Relaxed crystal structures

FeGa2Al6 (I4/mmm), relaxed in r2SCAN:
{"group": "I4/mmm", "cell": {"a": 2.865, "c": 33.778}, "sites": [["Fe", "2a", 0, 0, 0], ["Al", "4e", 0, 0, 0.4587], ["Al", "4e", 0, 0, 0.1004], ["Al", "4e", 0, 0, 0.3412], ["Ga", "4e", 0, 0, 0.2189]]}
